Relaxed structures from a DFT study of Ga at the Σ7 (321)[-111] symmetric tilt grain boundary in fcc Al

They can include metastable forms and reference structures, such as a clean host or a free molecule. Learned potentials proposed many of the starting structures, and made any amorphous part.

A slab (207 Al and 1 Ga atoms), relaxed in r2SCAN with the first 28 atoms held:
208
Lattice="9.2253 -4.3147 0 9.2253 8.6294 0 0 0 40.41" pbc="T T F"
Al 3.699 -1.027 18.576
Al 10.617 -1.028 18.576
Al 8.311 3.287 18.576
Al 15.23 3.287 18.576
Al 6.041 -2.307 19.231
Al 3.735 2.008 19.231
Al 10.653 2.007 19.231
Al 8.347 6.322 19.231
Al 5.866 0.366 19.706
Al 12.784 0.365 19.706
Al 10.478 4.68 19.706
Al 17.397 4.68 19.706
Al 3.16 0.007 20.897
Al 10.079 0.006 20.897
Al 7.773 4.321 20.897
Al 14.691 4.321 20.897
Al 10.193 -2.699 21.047
Al 7.887 1.616 21.047
Al 14.806 1.616 21.047
Al 12.5 5.931 21.047
Al 7.665 -1.25 21.427
Al 5.358 3.065 21.427
Al 12.277 3.064 21.427
Al 9.971 7.379 21.427
Al 5.53 0.361 22.353
Al 12.448 0.361 22.353
Al 10.142 4.676 22.353
Al 17.061 4.675 22.353
Al 3.774 0.061 6.535
Al 8.4 4.376 6.522
Al 15.306 4.384 6.521
Al 5.987 -1.528 6.983
Al 3.735 2.762 7.004
Al 10.636 2.855 7.043
Al 8.285 7.092 6.981
Al 8.327 -3.061 7.532
Al 6.031 1.249 7.543
Al 12.859 1.208 7.453
Al 10.641 5.588 7.542
Al 1.388 -0.292 7.885
Al 6.021 4.011 7.893
Al 12.95 4.039 7.917
Al 8.277 -0.333 8.014
Al 10.608 -1.84 8.45
Al 8.312 2.429 8.516
Al 15.182 2.418 8.49
Al 12.923 6.761 8.541
Al 10.58 0.881 9.021
Al 3.703 0.915 9.139
Al 8.311 5.222 9.128
Al 15.236 5.223 9.132
Al 12.926 -0.625 9.629
Al 17.546 3.665 9.644
Al 6.01 -0.636 9.661
Al 10.628 3.684 9.666
Al 12.919 2.151 10.123
Al 8.325 -2.183 10.181
Al 6.021 2.153 10.168
Al 10.628 6.468 10.165
Al 1.391 0.593 10.639
Al 8.315 0.586 10.69
Al 6.002 4.893 10.65
Al 12.931 4.9 10.673
Al 3.707 -0.959 11.211
Al 10.629 -0.955 11.178
Al 15.239 3.347 11.189
Al 8.329 3.362 11.206
Al 10.631 1.815 11.728
Al 6.018 -2.489 11.765
Al 3.708 1.835 11.76
Al 8.32 6.143 11.766
Al 6.017 0.297 12.3
Al 12.93 0.3 12.276
Al 10.628 4.612 12.306
Al 17.551 4.604 12.298
Al 8.321 -1.245 12.832
Al 6.017 3.071 12.825
Al 12.934 3.064 12.816
Al 10.63 7.389 12.823
Al 10.624 -2.792 13.327
Al 8.323 1.524 13.346
Al 15.234 1.518 13.333
Al 12.929 5.835 13.347
Al 3.7 -0.016 13.886
Al 10.624 -0.02 13.873
Al 8.313 4.292 13.889
Al 15.234 4.291 13.883
Al 6.008 -1.555 14.422
Al 3.703 2.766 14.42
Al 10.623 2.759 14.421
Al 8.316 7.075 14.428
Al 8.301 -3.092 14.958
Al 5.995 1.225 14.96
Al 12.913 1.224 14.957
Al 10.606 5.54 14.962
Al 1.397 -0.315 15.501
Al 8.319 -0.316 15.504
Al 6.011 3.999 15.503
Al 12.927 3.998 15.499
Al 10.61 -1.891 15.989
Al 8.307 2.421 16.002
Al 15.228 2.419 15.996
Al 12.918 6.735 16
Al 3.676 0.924 16.572
Al 10.595 0.92 16.573
Al 8.292 5.235 16.57
Al 15.211 5.235 16.572
Al 6.022 -0.602 17.058
Al 12.941 -0.601 17.06
Al 10.635 3.713 17.058
Al 17.555 3.715 17.063
Al 8.306 -2.164 17.615
Al 6.001 2.151 17.614
Al 12.918 2.152 17.613
Al 10.612 6.468 17.619
Al 6.017 4.858 18.348
Al 12.936 4.857 18.343
Al 1.405 0.543 18.35
Al 8.323 0.542 18.351
Al 5.524 -2.398 22.803
Al 3.216 1.914 22.8
Al 10.137 1.916 22.801
Al 7.829 6.229 22.803
Al 3.207 -0.96 23.377
Al 10.125 -0.962 23.375
Al 7.82 3.354 23.373
Al 14.738 3.353 23.373
Al 0.937 0.595 23.802
Al 7.856 0.593 23.794
Al 5.548 4.91 23.798
Al 12.468 4.909 23.798
Al 7.839 -2.139 24.387
Al 5.533 2.177 24.382
Al 12.45 2.176 24.386
Al 10.146 6.49 24.389
Al 12.453 -0.604 24.948
Al 5.537 -0.603 24.957
Al 10.145 3.71 24.96
Al 17.065 3.712 24.955
Al 3.232 0.931 25.452
Al 10.148 0.927 25.456
Al 7.842 5.242 25.458
Al 14.765 5.246 25.454
Al 10.153 -1.861 25.998
Al 7.846 2.452 26.001
Al 14.763 2.455 26
Al 12.461 6.768 26.001
Al 0.94 -0.304 26.531
Al 7.86 -0.304 26.525
Al 5.551 4.005 26.519
Al 12.47 4.012 26.523
Al 7.854 -3.078 27.066
Al 5.548 1.23 27.068
Al 12.458 1.231 27.058
Al 10.158 5.548 27.074
Al 5.56 -1.542 27.613
Al 3.249 2.77 27.595
Al 10.162 2.767 27.616
Al 7.866 7.088 27.602
Al 3.258 -0.006 28.123
Al 10.176 -0.003 28.138
Al 7.866 4.31 28.131
Al 14.791 4.321 28.122
Al 14.788 1.526 28.639
Al 10.169 -2.778 28.659
Al 7.865 1.528 28.664
Al 12.482 5.843 28.665
Al 7.876 -1.252 29.219
Al 5.566 3.054 29.21
Al 12.479 3.072 29.189
Al 10.183 7.375 29.22
Al 12.474 0.274 29.743
Al 5.56 0.28 29.771
Al 10.163 4.591 29.771
Al 17.092 4.605 29.758
Al 3.252 1.828 30.244
Al 5.557 -2.473 30.279
Al 10.168 1.838 30.302
Al 7.87 6.167 30.261
Al 3.262 -0.946 30.78
Al 10.172 -0.924 30.804
Al 7.859 3.37 30.792
Al 14.799 3.375 30.754
Al 0.947 0.616 31.294
Al 7.866 0.605 31.311
Al 5.559 4.916 31.27
Al 12.468 4.92 31.308
Al 12.486 2.15 31.809
Al 7.838 -2.183 31.911
Al 5.53 2.125 31.914
Al 10.15 6.453 31.901
Al 12.458 -0.661 32.436
Al 5.538 -0.625 32.547
Al 10.134 3.719 32.521
Al 17.11 3.726 32.516
Al 3.258 0.925 32.894
Al 14.767 5.24 32.925
Al 7.856 5.271 32.907
Al 10.223 0.972 33.027
Al 14.815 2.514 33.382
Al 10.137 -1.85 33.457
Al 7.818 2.474 33.475
Al 12.436 6.76 33.469
Al 1.017 -0.25 33.907
Al 7.929 -0.248 33.899
Al 12.512 3.998 33.93
Al 5.586 4.091 33.884
Ga 12.584 1.291 34.446

A slab (208 Al and 1 Ga atoms), relaxed in r2SCAN with the first 28 atoms held:
209
Lattice="9.2253 -4.3147 0 9.2253 8.6294 0 0 0 40.41" pbc="T T F"
Al 3.699 -1.027 18.576
Al 10.617 -1.028 18.576
Al 8.311 3.287 18.576
Al 15.23 3.287 18.576
Al 6.041 -2.307 19.231
Al 3.735 2.008 19.231
Al 10.653 2.007 19.231
Al 8.347 6.322 19.231
Al 5.866 0.366 19.706
Al 12.784 0.365 19.706
Al 10.478 4.68 19.706
Al 17.397 4.68 19.706
Al 3.16 0.007 20.897
Al 10.079 0.006 20.897
Al 7.773 4.321 20.897
Al 14.691 4.321 20.897
Al 10.193 -2.699 21.047
Al 7.887 1.616 21.047
Al 14.806 1.616 21.047
Al 12.5 5.931 21.047
Al 7.665 -1.25 21.427
Al 5.358 3.065 21.427
Al 12.277 3.064 21.427
Al 9.971 7.379 21.427
Al 5.53 0.361 22.353
Al 12.448 0.361 22.353
Al 10.142 4.676 22.353
Al 17.061 4.675 22.353
Al 3.754 0.064 6.523
Al 10.673 0.063 6.524
Al 8.365 4.379 6.527
Al 15.284 4.378 6.523
Al 5.968 -1.531 6.972
Al 3.662 2.784 6.97
Al 10.579 2.783 6.975
Al 8.274 7.099 6.973
Al 8.314 -3.063 7.522
Al 6.008 1.252 7.523
Al 12.928 1.252 7.522
Al 10.62 5.567 7.524
Al 1.376 -0.306 7.889
Al 8.295 -0.306 7.891
Al 5.987 4.009 7.891
Al 12.908 4.009 7.89
Al 10.598 -1.876 8.52
Al 8.29 2.438 8.523
Al 15.209 2.438 8.522
Al 12.904 6.753 8.521
Al 3.69 0.907 9.126
Al 10.609 0.906 9.126
Al 8.302 5.223 9.128
Al 15.221 5.222 9.126
Al 6.012 -0.64 9.645
Al 12.931 -0.64 9.644
Al 10.624 3.675 9.647
Al 17.544 3.675 9.645
Al 8.317 -2.167 10.158
Al 6.009 2.148 10.158
Al 12.928 2.148 10.159
Al 10.623 6.463 10.159
Al 1.389 0.578 10.659
Al 8.308 0.577 10.658
Al 6.001 4.892 10.659
Al 12.921 4.893 10.658
Al 3.713 -0.957 11.2
Al 10.632 -0.958 11.199
Al 8.325 3.357 11.2
Al 15.244 3.358 11.2
Al 6.013 -2.487 11.764
Al 3.707 1.829 11.764
Al 10.625 1.827 11.764
Al 8.319 6.143 11.765
Al 6.015 0.296 12.296
Al 12.934 0.296 12.296
Al 10.627 4.611 12.297
Al 17.547 4.611 12.296
Al 8.321 -1.247 12.822
Al 6.015 3.068 12.822
Al 12.934 3.068 12.822
Al 10.627 7.383 12.822
Al 10.622 -2.795 13.339
Al 8.316 1.518 13.339
Al 15.235 1.518 13.339
Al 12.929 5.834 13.339
Al 3.7 -0.022 13.886
Al 10.619 -0.022 13.887
Al 8.313 4.292 13.886
Al 15.232 4.293 13.887
Al 6.008 -1.553 14.426
Al 3.702 2.762 14.425
Al 10.619 2.761 14.425
Al 8.315 7.076 14.426
Al 8.3 -3.091 14.96
Al 5.993 1.224 14.96
Al 12.912 1.223 14.959
Al 10.605 5.538 14.959
Al 1.398 -0.317 15.501
Al 8.317 -0.317 15.503
Al 6.01 3.998 15.503
Al 12.929 3.997 15.502
Al 10.611 -1.895 15.997
Al 8.305 2.42 15.998
Al 15.225 2.42 15.998
Al 12.917 6.734 15.997
Al 3.677 0.922 16.573
Al 10.597 0.921 16.572
Al 8.291 5.236 16.571
Al 15.209 5.235 16.571
Al 6.022 -0.602 17.06
Al 12.941 -0.601 17.061
Al 10.634 3.713 17.06
Al 17.554 3.713 17.061
Al 8.306 -2.164 17.616
Al 6 2.152 17.617
Al 12.919 2.152 17.616
Al 10.612 6.466 17.616
Al 1.403 0.542 18.349
Al 8.322 0.542 18.346
Al 6.017 4.856 18.348
Al 12.936 4.857 18.344
Al 5.525 -2.398 22.801
Al 3.218 1.914 22.799
Al 10.138 1.916 22.801
Al 7.83 6.229 22.802
Al 3.208 -0.96 23.376
Al 10.126 -0.961 23.374
Al 7.821 3.353 23.373
Al 14.738 3.353 23.372
Al 0.938 0.595 23.799
Al 7.857 0.594 23.793
Al 5.549 4.909 23.797
Al 12.468 4.91 23.796
Al 7.84 -2.139 24.385
Al 5.534 2.176 24.383
Al 12.452 2.177 24.385
Al 10.146 6.491 24.386
Al 12.454 -0.603 24.948
Al 5.537 -0.603 24.955
Al 10.146 3.711 24.959
Al 17.066 3.713 24.954
Al 3.233 0.931 25.451
Al 10.148 0.928 25.455
Al 7.844 5.244 25.456
Al 14.765 5.246 25.452
Al 10.154 -1.86 25.997
Al 7.847 2.453 26.001
Al 14.765 2.456 25.998
Al 12.463 6.769 25.999
Al 0.941 -0.304 26.528
Al 7.862 -0.303 26.523
Al 5.553 4.006 26.52
Al 12.471 4.013 26.522
Al 7.855 -3.078 27.064
Al 5.549 1.23 27.066
Al 12.459 1.232 27.057
Al 10.159 5.548 27.072
Al 5.562 -1.541 27.611
Al 3.25 2.771 27.593
Al 10.163 2.768 27.614
Al 7.867 7.089 27.6
Al 3.26 -0.005 28.121
Al 10.178 -0.002 28.136
Al 7.868 4.311 28.132
Al 14.791 4.322 28.12
Al 14.788 1.527 28.638
Al 10.171 -2.777 28.657
Al 7.866 1.529 28.663
Al 12.483 5.844 28.662
Al 7.877 -1.25 29.217
Al 5.567 3.055 29.209
Al 12.481 3.073 29.187
Al 10.184 7.377 29.218
Al 12.476 0.277 29.743
Al 5.562 0.282 29.77
Al 10.165 4.593 29.769
Al 17.093 4.607 29.756
Al 3.256 1.83 30.242
Al 5.558 -2.471 30.276
Al 10.171 1.84 30.301
Al 7.871 6.168 30.259
Al 3.264 -0.945 30.778
Al 10.174 -0.922 30.801
Al 7.861 3.372 30.791
Al 14.8 3.377 30.752
Al 0.948 0.618 31.291
Al 7.868 0.608 31.311
Al 5.56 4.917 31.269
Al 12.47 4.921 31.306
Al 12.488 2.152 31.809
Al 7.839 -2.18 31.908
Al 5.533 2.127 31.915
Al 10.152 6.455 31.899
Al 12.46 -0.658 32.436
Al 5.54 -0.622 32.545
Al 10.137 3.721 32.52
Al 17.111 3.729 32.513
Al 3.261 0.927 32.892
Al 14.769 5.242 32.923
Al 7.859 5.273 32.904
Al 10.225 0.975 33.025
Al 14.818 2.516 33.38
Al 10.138 -1.848 33.452
Al 7.822 2.476 33.475
Al 12.438 6.762 33.466
Al 1.018 -0.249 33.903
Al 7.93 -0.246 33.898
Al 12.517 3.999 33.929
Al 5.589 4.093 33.883
Ga 12.588 1.295 34.448

A slab (207 Al and 1 Ga atoms), relaxed in r2SCAN with the first 28 atoms held:
208
Lattice="9.2253 -4.3147 0 9.2253 8.6294 0 0 0 40.41" pbc="T T F"
Al 3.699 -1.027 18.576
Al 10.617 -1.028 18.576
Al 8.311 3.287 18.576
Al 15.23 3.287 18.576
Al 6.041 -2.307 19.231
Al 3.735 2.008 19.231
Al 10.653 2.007 19.231
Al 8.347 6.322 19.231
Al 5.866 0.366 19.706
Al 12.784 0.365 19.706
Al 10.478 4.68 19.706
Al 17.397 4.68 19.706
Al 3.16 0.007 20.897
Al 10.079 0.006 20.897
Al 7.773 4.321 20.897
Al 14.691 4.321 20.897
Al 10.193 -2.699 21.047
Al 7.887 1.616 21.047
Al 14.806 1.616 21.047
Al 12.5 5.931 21.047
Al 7.665 -1.25 21.427
Al 5.358 3.065 21.427
Al 12.277 3.064 21.427
Al 9.971 7.379 21.427
Al 5.53 0.361 22.353
Al 12.448 0.361 22.353
Al 10.142 4.676 22.353
Al 17.061 4.675 22.353
Al 3.754 0.073 6.523
Ga 10.668 0.067 6.505
Al 8.368 4.372 6.525
Al 15.284 4.381 6.523
Al 5.971 -1.525 6.972
Al 3.659 2.786 6.975
Al 10.579 2.781 6.983
Al 8.273 7.096 6.972
Al 8.311 -3.062 7.527
Al 12.919 1.249 7.521
Al 6.013 1.252 7.525
Al 10.619 5.567 7.526
Al 1.373 -0.304 7.889
Al 8.303 -0.303 7.891
Al 5.984 4.01 7.887
Al 12.907 4.01 7.888
Al 10.595 -1.873 8.519
Al 8.288 2.44 8.527
Al 15.205 2.438 8.518
Al 12.903 6.757 8.519
Al 3.689 0.911 9.126
Al 10.606 0.906 9.127
Al 8.3 5.223 9.126
Al 15.22 5.223 9.126
Al 6.012 -0.638 9.645
Al 12.93 -0.639 9.647
Al 10.623 3.675 9.647
Al 17.542 3.675 9.645
Al 8.314 -2.166 10.161
Al 6.008 2.149 10.159
Al 12.926 2.147 10.155
Al 10.621 6.463 10.157
Al 1.387 0.578 10.657
Al 8.307 0.578 10.661
Al 6.001 4.893 10.658
Al 12.919 4.892 10.657
Al 3.711 -0.958 11.198
Al 10.63 -0.957 11.199
Al 8.324 3.359 11.202
Al 15.242 3.357 11.198
Al 6.012 -2.487 11.764
Al 3.705 1.828 11.764
Al 10.625 1.829 11.765
Al 8.318 6.144 11.764
Al 6.014 0.296 12.296
Al 12.933 0.297 12.295
Al 10.627 4.613 12.296
Al 17.546 4.611 12.296
Al 8.321 -1.246 12.823
Al 6.014 3.068 12.823
Al 12.933 3.069 12.822
Al 10.627 7.383 12.822
Al 10.621 -2.796 13.339
Al 8.316 1.519 13.341
Al 15.234 1.519 13.339
Al 12.928 5.835 13.339
Al 3.7 -0.021 13.885
Al 10.619 -0.022 13.886
Al 8.312 4.293 13.886
Al 15.232 4.294 13.885
Al 6.007 -1.552 14.425
Al 3.701 2.762 14.425
Al 10.62 2.762 14.426
Al 8.313 7.077 14.425
Al 8.298 -3.091 14.959
Al 5.992 1.224 14.959
Al 12.911 1.224 14.959
Al 10.605 5.539 14.959
Al 1.397 -0.317 15.502
Al 8.316 -0.317 15.503
Al 6.009 3.998 15.502
Al 12.929 3.998 15.502
Al 10.61 -1.895 15.998
Al 8.304 2.42 15.998
Al 15.223 2.42 15.998
Al 12.917 6.734 15.998
Al 3.676 0.921 16.572
Al 10.596 0.921 16.572
Al 8.289 5.236 16.572
Al 15.209 5.236 16.573
Al 6.021 -0.602 17.06
Al 12.94 -0.601 17.06
Al 10.635 3.714 17.06
Al 17.554 3.714 17.06
Al 8.306 -2.163 17.616
Al 5.999 2.151 17.615
Al 12.918 2.152 17.616
Al 10.612 6.466 17.616
Al 1.404 0.542 18.347
Al 8.322 0.542 18.346
Al 6.016 4.857 18.347
Al 12.935 4.857 18.347
Al 5.524 -2.399 22.8
Al 3.218 1.916 22.8
Al 10.137 1.916 22.8
Al 7.83 6.23 22.8
Al 3.208 -0.959 23.375
Al 10.126 -0.96 23.375
Al 7.82 3.355 23.375
Al 14.739 3.355 23.375
Al 0.938 0.595 23.798
Al 7.857 0.595 23.798
Al 5.55 4.91 23.798
Al 12.469 4.91 23.798
Al 7.841 -2.138 24.384
Al 5.534 2.177 24.384
Al 12.453 2.177 24.384
Al 10.147 6.492 24.384
Al 5.536 -0.602 24.954
Al 12.454 -0.602 24.954
Al 10.148 3.713 24.954
Al 17.067 3.713 24.954
Al 3.233 0.931 25.454
Al 10.152 0.931 25.454
Al 7.846 5.246 25.454
Al 14.765 5.246 25.453
Al 10.156 -1.86 25.999
Al 7.849 2.455 25.999
Al 14.768 2.455 26
Al 12.462 6.77 25.999
Al 0.942 -0.305 26.526
Al 7.861 -0.305 26.526
Al 5.555 4.01 26.526
Al 12.473 4.01 26.526
Al 7.854 -3.08 27.068
Al 5.548 1.234 27.067
Al 12.466 1.235 27.068
Al 10.16 5.549 27.068
Al 5.559 -1.541 27.602
Al 3.253 2.773 27.602
Al 10.172 2.773 27.602
Al 7.865 7.088 27.602
Al 3.259 0.001 28.125
Al 10.178 0 28.125
Al 7.872 4.315 28.125
Al 14.791 4.315 28.125
Al 10.173 -2.785 28.655
Al 7.867 1.53 28.655
Al 14.786 1.53 28.655
Al 12.48 5.845 28.655
Al 7.876 -1.251 29.217
Al 5.57 3.064 29.217
Al 12.489 3.064 29.217
Al 10.183 7.379 29.217
Al 5.553 0.284 29.762
Al 12.471 0.284 29.762
Al 10.165 4.599 29.762
Al 17.084 4.599 29.762
Al 5.56 -2.464 30.262
Al 3.253 1.851 30.262
Al 10.172 1.851 30.262
Al 7.866 6.165 30.262
Al 3.259 -0.939 30.776
Al 10.178 -0.939 30.776
Al 7.872 3.376 30.776
Al 14.79 3.376 30.776
Al 0.94 0.612 31.295
Al 7.859 0.611 31.295
Al 5.553 4.926 31.295
Al 12.472 4.926 31.295
Al 7.843 -2.173 31.901
Al 5.537 2.142 31.901
Al 12.456 2.142 31.901
Al 10.15 6.456 31.901
Al 5.543 -0.601 32.532
Al 12.462 -0.601 32.532
Al 10.156 3.714 32.532
Al 17.075 3.714 32.532
Al 3.254 0.952 32.896
Al 10.173 0.952 32.896
Al 7.867 5.267 32.896
Al 14.786 5.267 32.896
Al 10.135 -1.831 33.451
Al 7.829 2.484 33.451
Al 14.748 2.484 33.451
Al 12.442 6.799 33.451
Al 1.004 -0.236 33.898
Al 7.923 -0.236 33.898
Al 5.617 4.079 33.898
Al 12.536 4.078 33.898
